Relaxed surfaces of GeTeSe (P21/m)

Miller indices refer to the conventional cell with roughly a = 6.2 Å, b = 3.9 Å, c = 7.2 Å, beta = 104.1°. A slab's termination, or an adsorbate's site, needn't be the most stable one. Unless it was free, the lattice is the bulk crystal's, which may come from another functional.

A (10-1) slab (6 Ge, 6 Se and 6 Te atoms), relaxed in r2SCAN+rVV10:
18
Lattice="3.8968 0 0 0 8.0724 0 0 0 27.4953" pbc="T T F"
Se 2.923 5.239 7.136
Ge 0.974 3.636 7.715
Te 2.923 1.372 7.816
Te 0.974 8.055 9.391
Ge 2.923 5.771 9.606
Se 0.974 4.152 10.132
Se 2.923 1.924 12.262
Ge 0.974 0.323 12.756
Te 2.923 6.109 12.965
Te 0.974 4.686 14.53
Ge 2.923 2.4 14.739
Se 0.974 0.799 15.234
Se 2.923 6.643 17.363
Ge 0.974 5.024 17.89
Te 2.923 2.74 18.104
Te 0.974 1.35 19.68
Ge 2.923 7.159 19.781
Se 0.974 5.556 20.359

A (20-1) slab (10 Ge, 10 Se and 10 Te atoms), relaxed in r2SCAN+rVV10 with the first 14 atoms held:
30
Lattice="3.8968 0 0 0 13.7802 0 0 0 30.364" pbc="T T F"
Te 2.923 9.196 12.24
Ge 2.923 0.129 12.262
Se 2.923 5.055 13.142
Se 0.974 12.606 13.315
Ge 0.974 3.752 14.195
Te 0.974 8.465 14.217
Te 2.923 1.704 15.246
Ge 2.923 6.417 15.268
Se 2.923 11.343 16.148
Se 0.974 5.114 16.321
Te 0.974 0.973 17.222
Ge 0.974 10.041 17.2
Te 2.923 7.993 18.252
Ge 2.923 12.706 18.274
Se 2.923 6.246 7.191
Ge 0.974 5.016 8.316
Te 2.923 2.95 9.241
Ge 2.923 7.773 9.326
Se 2.923 12.529 10.132
Se 0.974 6.429 10.362
Te 0.974 2.203 11.205
Ge 0.974 11.251 11.234
Se 2.923 3.854 19.158
Se 0.974 11.399 19.333
Te 0.974 7.317 20.24
Ge 0.974 2.599 20.267
Ge 2.923 5.269 21.202
Te 2.923 0.526 21.258
Se 0.974 3.992 22.343
Te 0.974 13.515 23.114

A (10-2) slab (10 Ge, 10 Se and 10 Te atoms), relaxed in r2SCAN+rVV10 with the first 12 atoms held:
30
Lattice="3.8968 0 0 0 12.527 0 0 0 30.8939" pbc="T T F"
Se 0.974 1.077 12.893
Te 2.923 6.848 12.999
Ge 2.923 2.74 13.1
Ge 0.974 9.027 13.743
Te 0.974 4.918 13.844
Se 2.923 10.689 13.95
Se 0.974 8.442 16.2
Te 2.923 1.685 16.306
Ge 2.923 10.104 16.407
Ge 0.974 3.864 17.05
Te 0.974 12.282 17.151
Se 2.923 5.526 17.257
Ge 0.974 6.853 7.086
Se 2.923 8.536 7.369
Se 0.974 6.282 9.574
Te 2.923 12.001 9.666
Ge 2.923 7.945 9.815
Ge 0.974 1.596 10.473
Se 2.923 3.293 10.635
Te 0.974 10.102 10.577
Se 0.974 3.292 19.507
Ge 2.923 4.946 19.746
Te 2.923 9.013 19.677
Ge 0.974 11.224 20.34
Se 2.923 0.396 20.437
Te 0.974 7.095 20.544
Ge 2.923 0.022 22.868
Te 2.923 4.088 22.913
Se 0.974 10.87 22.862
Te 0.974 2.165 23.627

A (101) slab (8 Ge, 8 Se and 8 Te atoms), relaxed in r2SCAN+rVV10:
24
Lattice="3.8968 0 0 0 10.3523 0 0 0 28.0574" pbc="T T F"
Ge 2.923 1.363 7.094
Te 2.923 4.592 7.236
Se 2.923 9.033 7.236
Se 0.974 1.48 8.764
Ge 0.974 9.315 8.839
Te 0.974 5.841 8.862
Ge 2.923 5.711 11.131
Te 2.923 9.16 11.151
Se 2.923 3.218 11.293
Te 0.974 0.132 12.785
Se 0.974 6.037 12.755
Ge 0.974 3.485 12.945
Ge 2.923 0.099 15.113
Te 2.923 3.452 15.273
Se 2.923 7.899 15.303
Se 0.974 0.366 16.764
Te 0.974 4.776 16.907
Ge 0.974 8.225 16.926
Ge 2.923 4.621 19.218
Te 2.923 8.095 19.195
Se 2.923 2.104 19.293
Se 0.974 4.903 20.822
Te 0.974 9.345 20.821
Ge 0.974 2.22 20.964
